Relaxed crystal structures

BaIr4Si4 (I4/m), relaxed in r2SCAN:
{"group": "I4/m", "cell": {"a": 8.825, "c": 4.075}, "sites": [["Ba", "2a", 0, 0, 0], ["Ir", "8h", 0.148, 0.4138, 0], ["Si", "8h", 0.2228, 0.6676, 0]]}

BaOs2Ir2B4 (P-4), relaxed in r2SCAN:
{"group": "P-4", "cell": {"a": 7.793, "c": 3.946}, "sites": [["Ba", "1a", 0, 0, 0], ["Ba", "1d", 0.5, 0.5, 0.5], ["Ir", "4h", 0.3533, 0.8935, 0.3965], ["Os", "4h", 0.1444, 0.6086, 0.1037], ["B", "4h", 0.2846, 0.1665, 0.392], ["B", "4h", 0.2187, 0.3423, 0.1033]]}

BaIr3Al4 (P4/mmm), relaxed in SCAN:
{"group": "P4/mmm", "cell": {"a": 4.129, "c": 8.655}, "sites": [["Ba", "1b", 0, 0, 0.5], ["Ir", "1a", 0, 0, 0], ["Al", "4i", 0, 0.5, 0.1673], ["Ir", "2h", 0.5, 0.5, 0.3323]]}

BaLaIr2Si6 (P4mm), relaxed in SCAN:
{"group": "P4mm", "cell": {"a": 4.303, "c": 9.955}, "sites": [["Ba", "1a", 0, 0, 0], ["La", "1b", 0.5, 0.5, 0.4952], ["Ir", "1a", 0, 0, 0.6444], ["Ir", "1b", 0.5, 0.5, 0.1558], ["Si", "1a", 0, 0, 0.4071], ["Si", "1b", 0.5, 0.5, 0.9053], ["Si", "2c", 0.5, 0, 0.2597], ["Si", "2c", 0.5, 0, 0.7523]]}

BaRh2Ir2Si4 (C2/m), relaxed in SCAN:
{"group": "I2/m", "cell": {"a": 8.642, "b": 4.147, "c": 8.695, "beta": 90.02}, "sites": [["Ba", "2a", 0, 0, 0], ["Ir", "4i", 0.1417, 0, 0.4088], ["Rh", "4i", 0.5913, 0, 0.1475], ["Si", "4i", 0.2187, 0, 0.6638], ["Si", "4i", 0.334, 0, 0.2186]]}

Ba2Ir3Si5 (Ibam), relaxed in r2SCAN:
{"group": "Ibam", "cell": {"a": 10.292, "b": 12.31, "c": 5.968}, "sites": [["Ba", "8j", 0.2612, 0.3712, 0], ["Ir", "8j", 0.1112, 0.1325, 0], ["Ir", "4b", 0.5, 0, 0.25], ["Si", "4a", 0, 0, 0.25], ["Si", "8g", 0, 0.259, 0.25], ["Si", "8j", 0.3645, 0.1119, 0]]}

BaThIr2Si6 (P4mm), relaxed in r2SCAN:
{"group": "P4mm", "cell": {"a": 4.313, "c": 9.944}, "sites": [["Ba", "1a", 0, 0, 0], ["Th", "1b", 0.5, 0.5, 0.495], ["Ir", "1a", 0, 0, 0.6436], ["Ir", "1b", 0.5, 0.5, 0.1602], ["Si", "1a", 0, 0, 0.408], ["Si", "1b", 0.5, 0.5, 0.9069], ["Si", "2c", 0.5, 0, 0.2631], ["Si", "2c", 0.5, 0, 0.755]]}

BaIr2Sn2 (P21/c), relaxed in r2SCAN:
{"group": "P2_1/c", "cell": {"a": 9.067, "b": 6.659, "c": 8.548, "beta": 97.42}, "sites": [["Ba", "4e", 0.2301, 0.8927, 0.4954], ["Ir", "4e", 0.637, 0.9004, 0.1056], ["Ir", "4e", 0.8421, 0.662, 0.3372], ["Sn", "4e", 0.5515, 0.6494, 0.3052], ["Sn", "4e", 0.9318, 0.9151, 0.1412]]}

BaIr2Sn2 (P4/nmm), relaxed in r2SCAN:
{"group": "P4/nmm", "origin": 2, "cell": {"a": 4.592, "c": 11.035}, "sites": [["Ba", "2c", 0.25, 0.25, 0.2458], ["Ir", "2a", 0.75, 0.25, 0], ["Sn", "2c", 0.25, 0.25, 0.8754], ["Sn", "2b", 0.75, 0.25, 0.5], ["Ir", "2c", 0.25, 0.25, 0.6276]]}

BaIr2Sn2 (P4/nmm), relaxed in SCAN:
{"group": "P4/nmm", "origin": 2, "cell": {"a": 4.55, "c": 10.987}, "sites": [["Ba", "2c", 0.25, 0.25, 0.246], ["Ir", "2a", 0.75, 0.25, 0], ["Sn", "2c", 0.25, 0.25, 0.8749], ["Sn", "2b", 0.75, 0.25, 0.5], ["Ir", "2c", 0.25, 0.25, 0.6272]]}

BaLaIr3Ge5 (P4mm), relaxed in SCAN:
{"group": "P4mm", "cell": {"a": 4.31, "c": 10.562}, "sites": [["Ba", "1a", 0, 0, 0], ["La", "1b", 0.5, 0.5, 0.5046], ["Ir", "2c", 0.5, 0, 0.2705], ["Ir", "1a", 0, 0, 0.6327], ["Ge", "1b", 0.5, 0.5, 0.1576], ["Ge", "1a", 0, 0, 0.3959], ["Ge", "2c", 0.5, 0, 0.7399], ["Ge", "1b", 0.5, 0.5, 0.8821]]}

BaThIr4Ge4 (P4/mmm), relaxed in r2SCAN:
{"group": "P4/mmm", "cell": {"a": 4.201, "c": 11.08}, "sites": [["Ba", "1a", 0, 0, 0], ["Th", "1d", 0.5, 0.5, 0.5], ["Ir", "4i", 0, 0.5, 0.2699], ["Ge", "2h", 0.5, 0.5, 0.1478], ["Ge", "2g", 0, 0, 0.3829]]}
